Relaxed structures from a DFT study of P on S's site at the I2 stacking fault on (0001) in CdS (P63mc)

They can include metastable forms and reference structures, such as a clean host or a free molecule. Learned potentials proposed many of the starting structures, and made any amorphous part.

A guest at one site (Cd96PS95, charge -1), relaxed in r2SCAN:
192
Lattice="12.4917 -7.2121 0 0 14.4242 0 -2.082 -1.202 27.0713" pbc="T T T"
S 6.249 -3.608 2.54
S 10.408 -3.605 2.535
S -0.001 -0.001 2.535
S 4.167 -0.002 2.533
S 8.331 -0.002 2.54
S 2.083 3.609 2.533
S 6.249 3.607 2.533
S 10.407 3.605 2.54
S 0.001 7.215 2.54
S 4.164 7.215 2.54
S 8.326 7.21 2.54
S 2.083 10.815 2.535
Cd 10.408 -6.009 3.376
Cd 4.164 -2.406 3.377
Cd 8.329 -2.405 3.388
Cd 2.083 1.202 3.373
Cd 6.248 1.204 3.376
Cd 10.41 1.202 3.388
Cd -0.001 4.809 3.377
Cd 4.167 4.808 3.376
Cd 8.327 4.807 3.389
Cd 2.082 8.414 3.388
Cd 6.246 8.414 3.388
Cd 0.001 12.017 3.376
S 10.405 -6.006 5.915
S 4.163 -2.411 5.915
S 8.328 -2.404 5.93
S 2.083 1.202 5.909
S 6.251 1.206 5.915
S 10.41 1.202 5.93
S -0.006 4.81 5.915
S 4.171 4.81 5.915
S 8.328 4.808 5.93
S 2.082 8.414 5.93
S 6.246 8.414 5.93
S 0.002 12.013 5.915
Cd 6.244 -3.604 6.777
Cd 10.412 -3.607 6.781
Cd -0.003 -0.002 6.756
Cd 4.167 -0.002 6.756
Cd 8.325 0.001 6.777
Cd 2.083 3.609 6.756
Cd 6.244 3.605 6.781
Cd 10.413 3.608 6.777
Cd 0.001 7.208 6.777
Cd 4.164 7.208 6.777
Cd 8.331 7.213 6.777
Cd 2.082 10.821 6.781
S 6.243 -3.604 9.316
S 10.414 -3.608 9.319
S -0.004 -0.003 9.278
S 4.169 -0.003 9.279
S 8.325 0.002 9.316
S 2.083 3.611 9.278
S 6.243 3.604 9.319
S 10.414 3.608 9.316
S 0 7.208 9.316
S 4.165 7.208 9.316
S 8.332 7.214 9.316
S 2.083 10.822 9.319
Cd 10.432 -6.02 10.168
Cd 4.162 -2.381 10.168
Cd 8.331 -2.406 10.153
Cd 2.083 1.202 10.234
Cd 6.225 1.192 10.168
Cd 10.41 1.202 10.151
Cd 0.019 4.794 10.168
Cd 4.146 4.794 10.168
Cd 8.326 4.807 10.153
Cd 2.083 8.417 10.153
Cd 6.246 8.414 10.151
Cd 0.003 12.043 10.168
S 10.381 -5.992 12.708
S 4.163 -2.438 12.708
S 8.309 -2.393 12.699
P 2.083 1.202 12.701
S 6.275 1.22 12.708
S 10.41 1.202 12.697
S -0.03 4.824 12.708
S 4.195 4.824 12.708
S 8.348 4.819 12.7
S 2.083 8.391 12.699
S 6.246 8.414 12.697
S 0.002 11.986 12.708
Cd 8.316 -4.795 13.53
Cd 6.214 -1.184 13.516
Cd 10.393 -1.198 13.53
Cd 2.082 -1.127 13.505
Cd 0.065 2.366 13.505
Cd 4.1 2.367 13.505
Cd 8.341 2.417 13.531
Cd 2.082 5.972 13.516
Cd 6.264 6.014 13.53
Cd 10.443 6.029 13.516
Cd 0.006 9.599 13.53
Cd 4.159 9.599 13.53
S 8.315 -4.798 16.089
S 2.082 -1.236 16.103
S 6.236 -1.196 16.08
S 10.395 -1.197 16.089
S -0.028 2.42 16.103
S 4.193 2.42 16.103
S 8.341 2.414 16.089
S 2.082 5.997 16.08
S 6.262 6.015 16.089
S 10.421 6.016 16.08
S 0.003 9.599 16.089
S 4.161 9.599 16.089
Cd 6.231 -3.598 16.908
Cd 10.398 -3.599 16.924
Cd 0.023 0.012 16.893
Cd 4.142 0.012 16.892
Cd 8.313 0.009 16.907
Cd 2.082 3.58 16.892
Cd 6.258 3.613 16.924
Cd 10.426 3.615 16.908
Cd 0 7.194 16.908
Cd 4.165 7.194 16.907
Cd 8.344 7.221 16.908
Cd 2.082 10.804 16.924
S 6.242 -3.605 19.468
S 10.402 -3.602 19.483
S 0.001 0 19.463
S 4.164 0 19.463
S 8.325 0.003 19.467
S 2.082 3.605 19.463
S 6.254 3.61 19.483
S 10.415 3.607 19.468
S 0 7.207 19.468
S 4.165 7.207 19.467
S 8.332 7.215 19.468
S 2.082 10.809 19.483
Cd 8.322 -4.807 20.296
Cd 2.083 -1.202 20.283
Cd 6.241 -1.199 20.29
Cd 10.406 -1.198 20.295
Cd 0.001 2.403 20.283
Cd 4.164 2.403 20.282
Cd 8.335 2.405 20.295
Cd 2.083 6.003 20.29
Cd 6.251 6.015 20.295
Cd 10.416 6.013 20.291
Cd -0.001 9.61 20.296
Cd 4.166 9.61 20.295
S 2.083 -1.203 22.843
S 6.246 -1.202 22.846
S 0 2.404 22.843
S 4.164 2.404 22.842
S 2.083 6.01 22.846
S 10.41 6.01 22.847
S 8.326 -4.809 22.851
S 10.409 -1.2 22.85
S 8.33 2.403 22.85
S 6.247 6.012 22.85
S -0.001 9.614 22.851
S 4.166 9.614 22.85
Cd 6.245 -3.605 23.678
Cd 10.411 -3.607 23.673
Cd 0.002 0.001 23.672
Cd 4.163 0 23.673
Cd 8.326 0 23.68
Cd 2.083 3.604 23.673
Cd 6.245 3.605 23.672
Cd 10.411 3.607 23.68
Cd 0.001 7.21 23.678
Cd 4.163 7.21 23.68
Cd 8.329 7.212 23.68
Cd 2.083 10.819 23.673
S 6.245 -3.605 26.228
S 10.41 -3.605 26.225
S 0.001 0 26.224
S 4.165 0 26.225
S 8.328 0 26.23
S 2.083 3.607 26.224
S 6.247 3.606 26.224
S 10.41 3.605 26.23
S 0.001 7.21 26.228
S 4.164 7.211 26.23
S 8.327 7.212 26.23
S 2.083 10.817 26.225
Cd 4.164 -4.809 27.066
Cd 8.328 -4.807 27.061
Cd -2.081 -1.202 27.062
Cd 2.083 -1.203 27.06
Cd 6.246 -1.202 27.066
Cd 0.001 2.404 27.06
Cd 4.165 2.404 27.059
Cd 8.326 2.404 27.066
Cd -2.082 6.01 27.066
Cd 2.082 6.009 27.066
Cd 6.245 6.008 27.066
Cd 0.001 9.615 27.061

A guest at one site (Cd96PS95, charge -1), relaxed in r2SCAN:
192
Lattice="12.4917 -7.2121 0 0 14.4242 0 -2.082 -1.202 27.0713" pbc="T T T"
S 6.246 -3.606 2.542
S 10.41 -3.606 2.541
S -0.001 -0.001 2.544
S 4.165 0 2.537
S 8.329 0 2.538
S 2.082 3.607 2.537
S 6.247 3.607 2.534
S 10.409 3.607 2.536
S 0 7.213 2.542
S 4.164 7.213 2.538
S 8.328 7.211 2.536
S 2.082 10.818 2.541
Cd 10.407 -6.01 3.377
Cd 4.164 -2.404 3.376
Cd 8.328 -2.404 3.377
Cd 2.083 1.203 3.372
Cd 6.247 1.203 3.372
Cd 10.41 1.204 3.375
Cd 0 4.808 3.376
Cd 4.165 4.808 3.372
Cd 8.328 4.808 3.375
Cd 2.082 8.415 3.377
Cd 6.247 8.413 3.375
Cd -0.001 12.018 3.377
S 10.406 -6.008 5.923
S 4.164 -2.408 5.921
S 8.328 -2.407 5.922
S 2.081 1.201 5.918
S 6.248 1.202 5.917
S 10.413 1.204 5.921
S -0.003 4.81 5.921
S 4.165 4.81 5.917
S 8.331 4.81 5.92
S 2.079 8.416 5.922
S 6.249 8.416 5.921
S 0 12.016 5.922
Cd 6.246 -3.606 6.771
Cd 10.411 -3.606 6.772
Cd -0.003 -0.002 6.757
Cd 4.164 -0.001 6.758
Cd 8.331 -0.001 6.757
Cd 2.081 3.607 6.758
Cd 6.248 3.607 6.758
Cd 10.409 3.606 6.772
Cd 0 7.212 6.772
Cd 4.165 7.216 6.757
Cd 8.327 7.211 6.772
Cd 2.082 10.819 6.772
S 6.246 -3.604 9.313
S 10.412 -3.607 9.314
S -0.009 -0.005 9.296
S 4.164 -0.002 9.296
S 8.338 -0.005 9.296
S 2.081 3.607 9.296
S 6.248 3.607 9.295
S 10.408 3.605 9.314
S 0.002 7.211 9.313
S 4.164 7.223 9.296
S 8.326 7.211 9.314
S 2.083 10.821 9.314
Cd 2.076 1.199 10.137
Cd 6.252 1.199 10.137
Cd 4.164 4.815 10.137
Cd 10.411 -6.012 10.159
Cd 4.164 -2.397 10.163
Cd 8.33 -2.402 10.159
Cd 10.409 1.2 10.159
Cd 0.006 4.805 10.164
Cd 8.322 4.805 10.164
Cd 2.085 8.415 10.159
Cd 6.244 8.415 10.16
Cd -0.001 12.022 10.159
S 10.412 -6.01 12.699
S 4.164 -2.398 12.703
S 8.327 -2.402 12.699
S 2.078 1.2 12.659
S 6.252 1.2 12.659
S 10.408 1.201 12.699
S 0.006 4.805 12.703
S 4.165 4.814 12.66
S 8.323 4.805 12.703
S 2.083 8.413 12.699
S 6.245 8.413 12.699
S 0.001 12.022 12.699
Cd 8.328 -4.808 13.537
Cd 10.415 -1.205 13.542
Cd 10.406 6.008 13.543
Cd 0 9.616 13.537
Cd 4.164 9.622 13.543
Cd 2.083 -1.178 13.553
Cd 6.245 -1.178 13.553
Cd 0.021 2.393 13.553
Cd 4.165 2.405 13.616
Cd 8.308 2.393 13.554
Cd 2.102 5.998 13.553
Cd 6.227 5.998 13.554
S 8.328 -4.808 16.082
S 2.081 -1.236 16.093
S 6.246 -1.236 16.093
S 10.392 -1.192 16.089
S -0.03 2.42 16.093
P 4.164 2.403 16.082
S 8.357 2.42 16.093
S 2.053 6.027 16.093
S 6.275 6.027 16.093
S 10.427 6.02 16.089
S 0 9.616 16.082
S 4.164 9.595 16.089
Cd 6.242 -3.622 16.919
Cd 10.397 -3.595 16.92
Cd 0.031 0.017 16.906
Cd 8.296 0.017 16.905
Cd 4.163 0.073 16.887
Cd 2.146 3.568 16.887
Cd 6.182 3.569 16.887
Cd 10.422 3.617 16.92
Cd -0.015 7.217 16.919
Cd 4.164 7.175 16.905
Cd 8.343 7.217 16.92
Cd 2.085 10.802 16.92
S 6.247 -3.612 19.477
S 10.404 -3.604 19.477
S 0.002 0.001 19.469
S 4.163 -0.025 19.484
S 8.325 0.001 19.469
S 2.06 3.618 19.484
S 6.267 3.618 19.484
S 10.416 3.608 19.477
S -0.005 7.216 19.477
S 4.164 7.21 19.469
S 8.333 7.216 19.477
S 2.081 10.812 19.477
Cd 4.164 2.404 20.232
Cd 8.328 -4.808 20.301
Cd 2.084 -1.202 20.296
Cd 6.243 -1.202 20.295
Cd 10.404 -1.199 20.292
Cd 0.001 2.406 20.296
Cd 8.326 2.406 20.295
Cd 2.081 6.008 20.295
Cd 6.247 6.008 20.295
Cd 10.415 6.013 20.292
Cd 0 9.616 20.301
Cd 4.164 9.61 20.292
S 4.164 2.404 22.821
S 8.328 -4.808 22.858
S 2.078 -1.205 22.857
S 6.25 -1.205 22.857
S 10.41 -1.202 22.852
S -0.004 2.402 22.857
S 8.332 2.402 22.857
S 2.082 6.015 22.857
S 6.246 6.015 22.857
S 10.41 6.01 22.852
S 0 9.616 22.858
S 4.164 9.616 22.852
Cd 6.244 -3.606 23.679
Cd 10.41 -3.604 23.679
Cd -0.001 0 23.68
Cd 4.164 0.009 23.657
Cd 8.329 0 23.679
Cd 2.09 3.602 23.658
Cd 6.238 3.602 23.657
Cd 10.409 3.608 23.679
Cd -0.001 7.211 23.679
Cd 4.164 7.213 23.679
Cd 8.329 7.211 23.679
Cd 2.083 10.818 23.679
S 6.245 -3.607 26.234
S 10.409 -3.605 26.234
S -0.001 0 26.235
S 4.164 0.001 26.22
S 8.328 0 26.234
S 2.083 3.606 26.22
S 6.245 3.605 26.219
S 10.41 3.607 26.234
S -0.001 7.212 26.234
S 4.164 7.212 26.234
S 8.329 7.212 26.234
S 2.083 10.817 26.234
Cd 4.164 -4.809 27.063
Cd 8.328 -4.808 27.062
Cd -2.082 -1.202 27.065
Cd 2.086 -1.2 27.056
Cd 6.243 -1.2 27.057
Cd 0.004 2.407 27.056
Cd 4.164 2.404 27.053
Cd 8.324 2.406 27.056
Cd -2.083 6.011 27.063
Cd 2.082 6.006 27.057
Cd 6.246 6.006 27.056
Cd 0 9.616 27.062

A guest at one site (Cd96PS95, charge -1), relaxed in r2SCAN:
192
Lattice="12.4917 -7.2121 0 0 14.4242 0 -2.082 -1.202 27.0713" pbc="T T T"
Cd 6.245 -3.605 0.007
Cd 8.327 0 0.007
Cd 6.247 3.607 0.007
Cd 0 7.21 0.007
Cd 4.163 7.212 0.007
S 6.243 -3.604 2.549
S 10.41 -3.598 2.531
S 0 0 2.517
S 4.171 -0.004 2.531
S 8.328 0 2.548
S 2.082 3.615 2.531
S 6.249 3.608 2.548
S 10.403 3.602 2.531
S 0 7.209 2.549
S 4.164 7.212 2.548
S 8.321 7.208 2.531
S 2.089 10.814 2.531
Cd 10.408 -6.009 3.365
Cd 4.159 -2.401 3.4
Cd 8.329 -2.406 3.395
Cd 2.084 1.203 3.365
Cd 6.243 1.202 3.395
Cd 10.411 1.205 3.394
Cd 0 4.802 3.4
Cd 4.162 4.806 3.395
Cd 8.333 4.811 3.4
Cd 2.081 8.417 3.395
Cd 6.249 8.414 3.394
Cd 0 12.018 3.365
S 10.409 -6.01 5.886
S 4.152 -2.397 5.938
S 8.328 -2.406 5.934
S 2.083 1.203 5.885
S 6.244 1.203 5.933
S 10.412 1.203 5.933
S 0 4.794 5.938
S 4.164 4.806 5.933
S 8.34 4.815 5.939
S 2.08 8.415 5.934
S 6.248 8.415 5.933
S 0 12.019 5.885
Cd 6.237 -3.601 6.771
Cd 10.407 -3.636 6.785
Cd 4.14 0.017 6.785
Cd 8.328 0 6.77
Cd 2.085 3.577 6.785
Cd 6.255 3.611 6.771
Cd 10.437 3.618 6.785
Cd 0 7.201 6.771
Cd 4.164 7.212 6.77
Cd 8.352 7.229 6.785
Cd 2.055 10.83 6.785
Cd 0 0 6.853
S 6.223 -3.593 9.316
S 10.376 -3.595 9.324
P 0.001 0 9.322
S 4.192 0.024 9.324
S 8.329 0 9.315
S 2.117 3.618 9.324
S 6.27 3.619 9.316
S 10.417 3.57 9.324
S 0 7.185 9.316
S 4.164 7.212 9.315
S 8.301 7.236 9.324
S 2.075 10.782 9.324
Cd 10.477 -6.049 10.129
Cd 4.126 -2.382 10.121
Cd 8.309 -2.401 10.144
Cd 2.017 1.164 10.128
Cd 6.26 1.217 10.144
Cd 10.417 1.183 10.145
Cd 0 4.764 10.121
Cd 4.184 4.812 10.144
Cd 8.366 4.83 10.121
Cd 2.075 8.395 10.144
Cd 6.233 8.429 10.144
Cd 0 12.096 10.128
S 10.381 -5.994 12.724
S 4.151 -2.396 12.688
S 8.312 -2.398 12.703
S 2.112 1.219 12.723
S 6.26 1.214 12.703
S 10.414 1.185 12.703
S 0.001 4.793 12.688
S 4.181 4.814 12.703
S 8.342 4.816 12.688
S 2.079 8.397 12.703
S 6.233 8.426 12.703
S 0.001 11.987 12.723
Cd 8.314 -4.8 13.538
Cd 2.061 -1.189 13.51
Cd 6.228 -1.193 13.516
Cd 10.412 -1.222 13.517
Cd 0.001 2.379 13.51
Cd 4.179 2.412 13.538
Cd 8.345 2.416 13.517
Cd 2.081 5.99 13.517
Cd 6.265 6.019 13.517
Cd 10.432 6.022 13.511
Cd 0.001 9.6 13.538
Cd 4.148 9.628 13.517
S 8.317 -4.801 16.098
S 2.082 -1.202 16.081
S 6.242 -1.198 16.078
S 10.409 -1.208 16.079
S 0 2.404 16.081
S 4.176 2.411 16.098
S 8.334 2.406 16.079
S 2.084 6.004 16.078
S 6.251 6.014 16.079
S 10.41 6.01 16.082
S 0 9.603 16.098
S 4.158 9.619 16.079
Cd 6.234 -3.599 16.914
Cd 10.411 -3.612 16.909
Cd 0.001 0 16.908
Cd 4.159 0.002 16.909
Cd 8.328 0 16.901
Cd 2.082 3.6 16.909
Cd 6.258 3.613 16.914
Cd 10.415 3.61 16.91
Cd 0.001 7.198 16.914
Cd 4.164 7.212 16.901
Cd 8.334 7.215 16.91
Cd 2.078 10.822 16.909
S 6.242 -3.603 19.468
S 10.41 -3.607 19.466
S 0.001 0 19.465
S 4.164 0 19.465
S 8.328 0 19.458
S 2.082 3.606 19.465
S 6.25 3.608 19.469
S 10.411 3.606 19.467
S 0.001 7.208 19.468
S 4.164 7.212 19.458
S 8.328 7.213 19.467
S 2.082 10.819 19.466
Cd 8.326 -4.806 20.291
Cd 2.083 -1.201 20.294
Cd 6.247 -1.199 20.295
Cd 10.407 -1.203 20.293
Cd 0.001 2.404 20.294
Cd 4.165 2.405 20.29
Cd 8.33 2.402 20.294
Cd 2.085 6.009 20.295
Cd 6.245 6.013 20.294
Cd 10.411 6.011 20.294
Cd 0.001 9.614 20.291
Cd 4.162 9.614 20.293
S 8.326 -4.806 22.843
S 2.084 -1.202 22.845
S 6.246 -1.201 22.845
S 10.409 -1.201 22.843
S 0.001 2.406 22.845
S 4.163 2.404 22.841
S 8.327 2.401 22.844
S 2.083 6.01 22.845
S 6.243 6.011 22.844
S 10.41 6.01 22.845
S 0.001 9.614 22.843
S 4.165 9.615 22.843
Cd 6.244 -3.605 23.682
Cd 10.409 -3.605 23.677
Cd 0.002 0.001 23.677
Cd 4.165 0.002 23.683
Cd 8.328 -0.002 23.685
Cd 2.084 3.606 23.682
Cd 6.245 3.605 23.676
Cd 10.411 3.604 23.677
Cd 0 7.21 23.682
Cd 4.163 7.213 23.685
Cd 8.327 7.214 23.677
Cd 2.083 10.817 23.677
S 6.242 -3.604 26.227
S 10.41 -3.603 26.222
S 0.004 0.002 26.222
S 4.167 0.003 26.228
S 8.328 -0.005 26.23
S 2.086 3.608 26.228
S 6.244 3.605 26.221
S 10.41 3.602 26.221
S -0.001 7.207 26.227
S 4.16 7.215 26.23
S 8.324 7.214 26.221
S 2.084 10.817 26.222
Cd 8.327 -4.805 27.063
Cd 2.085 -1.204 27.063
Cd 0 2.407 27.063
Cd 8.325 2.403 27.064
Cd 6.243 6.008 27.064
Cd 10.41 6.01 27.054
Cd 0.003 9.614 27.063

A guest at one site (Cd96PS95, charge -1), relaxed in r2SCAN:
192
Lattice="12.4917 -7.2121 0 0 14.4242 0 -2.082 -1.202 27.0713" pbc="T T T"
Cd 6.237 -3.6 0.008
Cd 10.407 -3.634 0.019
Cd 4.14 0.017 0.019
Cd 8.328 0.001 0.004
Cd 2.084 3.578 0.019
Cd 6.254 3.612 0.008
Cd 10.436 3.619 0.019
Cd 0 7.203 0.008
Cd 4.164 7.213 0.004
Cd 8.351 7.229 0.019
Cd 2.056 10.831 0.019
Cd 0 0.001 0.084
S 8.328 0.001 2.549
S 4.164 7.213 2.549
S 6.225 -3.593 2.554
S 10.377 -3.592 2.558
P 0 0.001 2.552
S 4.192 0.023 2.558
S 2.115 3.621 2.558
S 6.267 3.619 2.554
S 10.415 3.571 2.558
S 0 7.189 2.554
S 8.299 7.235 2.558
S 2.077 10.784 2.558
Cd 10.475 -6.047 3.359
Cd 4.128 -2.382 3.36
Cd 8.31 -2.398 3.382
Cd 2.017 1.165 3.359
Cd 6.259 1.216 3.382
Cd 10.414 1.185 3.382
Cd 0 4.767 3.36
Cd 4.182 4.814 3.382
Cd 8.364 4.83 3.36
Cd 2.077 8.397 3.382
Cd 6.233 8.428 3.382
Cd 0 12.097 3.359
S 4.161 -2.401 5.926
S 8.322 -2.399 5.939
S 6.252 1.206 5.939
S 10.409 1.197 5.939
S 0 4.806 5.926
S 4.169 4.813 5.939
S 8.331 4.811 5.926
S 2.083 8.409 5.939
S 6.24 8.418 5.939
S 10.388 -5.997 5.952
S 2.103 1.215 5.953
S 0 11.996 5.952
Cd 0 0.001 6.699
Cd 6.239 -3.601 6.753
Cd 10.409 -3.605 6.758
Cd 4.164 0.002 6.757
Cd 8.328 0.001 6.762
Cd 2.082 3.607 6.757
Cd 6.253 3.611 6.753
Cd 10.41 3.607 6.758
Cd 0 7.205 6.753
Cd 4.164 7.213 6.762
Cd 8.328 7.214 6.758
Cd 2.081 10.819 6.758
S 6.246 -3.605 9.313
S 10.41 -3.599 9.319
S 0 0.001 9.285
S 4.169 -0.002 9.319
S 8.328 0.001 9.32
S 2.082 3.613 9.319
S 6.246 3.607 9.314
S 10.404 3.605 9.319
S 0 7.213 9.313
S 4.164 7.213 9.32
S 8.323 7.21 9.319
S 2.087 10.816 9.319
Cd 10.417 -6.013 10.117
Cd 4.165 -2.404 10.141
Cd 8.327 -2.404 10.139
Cd 2.075 1.199 10.116
Cd 6.245 1.204 10.139
Cd 10.411 1.203 10.138
Cd 0 4.811 10.141
Cd 4.165 4.808 10.139
Cd 8.326 4.808 10.142
Cd 2.081 8.415 10.139
Cd 6.246 8.416 10.138
Cd 0 12.029 10.117
S 10.411 -6.009 12.681
S 4.164 -2.403 12.697
S 8.327 -2.403 12.695
S 2.08 1.202 12.679
S 6.246 1.204 12.695
S 10.41 1.203 12.694
S 0 4.81 12.697
S 4.164 4.809 12.695
S 8.327 4.809 12.698
S 2.082 8.414 12.695
S 6.246 8.416 12.694
S 0 12.022 12.681
Cd 8.332 -4.809 13.521
Cd 2.079 -1.199 13.518
Cd 6.245 -1.2 13.527
Cd 10.409 -1.201 13.525
Cd 0 2.402 13.518
Cd 4.158 2.402 13.52
Cd 8.328 2.404 13.527
Cd 2.082 6.011 13.527
Cd 6.245 6.012 13.526
Cd 10.413 6.013 13.518
Cd 0 9.622 13.521
Cd 4.164 9.616 13.526
S 8.328 -4.806 16.073
S 2.083 -1.2 16.071
S 6.246 -1.201 16.078
S 10.409 -1.199 16.076
S 0.001 2.406 16.071
S 4.161 2.403 16.072
S 8.327 2.403 16.077
S 2.082 6.011 16.078
S 6.243 6.011 16.077
S 10.41 6.011 16.071
S 0.001 9.617 16.073
S 4.165 9.616 16.076
Cd 6.246 -3.605 16.917
Cd 10.411 -3.605 16.911
Cd 0.001 0.002 16.911
Cd 4.163 0.001 16.917
Cd 8.327 -0.001 16.92
Cd 2.082 3.607 16.917
Cd 6.242 3.605 16.912
Cd 10.41 3.607 16.911
Cd 0 7.213 16.917
Cd 4.162 7.214 16.92
Cd 8.328 7.213 16.911
Cd 2.083 10.82 16.911
S 6.242 -3.604 19.462
S 10.41 -3.603 19.456
S 0.003 0.003 19.455
S 4.167 0.003 19.462
S 8.328 -0.004 19.464
S 2.085 3.609 19.462
S 6.242 3.605 19.456
S 10.41 3.603 19.456
S -0.001 7.209 19.462
S 4.16 7.216 19.464
S 8.324 7.215 19.456
S 2.084 10.818 19.456
Cd 8.328 -4.804 20.298
Cd 2.084 -1.203 20.298
Cd 6.245 -1.201 20.313
Cd 10.41 -1.203 20.312
Cd 0 2.408 20.298
Cd 4.164 2.405 20.313
Cd 8.324 2.404 20.298
Cd 2.081 6.011 20.313
Cd 6.243 6.009 20.298
Cd 10.41 6.011 20.289
Cd 0.003 9.616 20.298
Cd 4.162 9.618 20.312
S 8.328 -4.798 22.837
S 2.089 -1.205 22.837
S 0 2.414 22.837
S 8.32 2.401 22.836
S 6.238 6.006 22.836
S 10.41 6.011 22.823
S 0.007 9.613 22.837
S 6.245 -1.201 22.854
S 10.41 -1.204 22.854
S 4.166 2.406 22.854
S 2.082 6.011 22.854
S 4.161 9.619 22.854
Cd 6.247 -3.608 23.701
Cd 10.41 -3.611 23.706
Cd 0.002 0.002 23.671
Cd 4.161 0.001 23.701
Cd 8.329 0.003 23.7
Cd 2.08 3.605 23.701
Cd 6.25 3.61 23.706
Cd 10.41 3.604 23.67
Cd -0.002 7.216 23.701
Cd 4.166 7.213 23.7
Cd 8.325 7.215 23.67
Cd 2.077 10.822 23.706
S 6.245 -3.608 26.24
S 10.41 -3.617 26.245
S 0.002 0.002 26.191
S 4.162 0.002 26.24
S 8.33 0.002 26.24
S 2.082 3.605 26.24
S 6.256 3.613 26.244
S 10.41 3.605 26.191
S -0.002 7.214 26.24
S 4.166 7.214 26.239
S 8.326 7.214 26.191
S 2.071 10.825 26.244
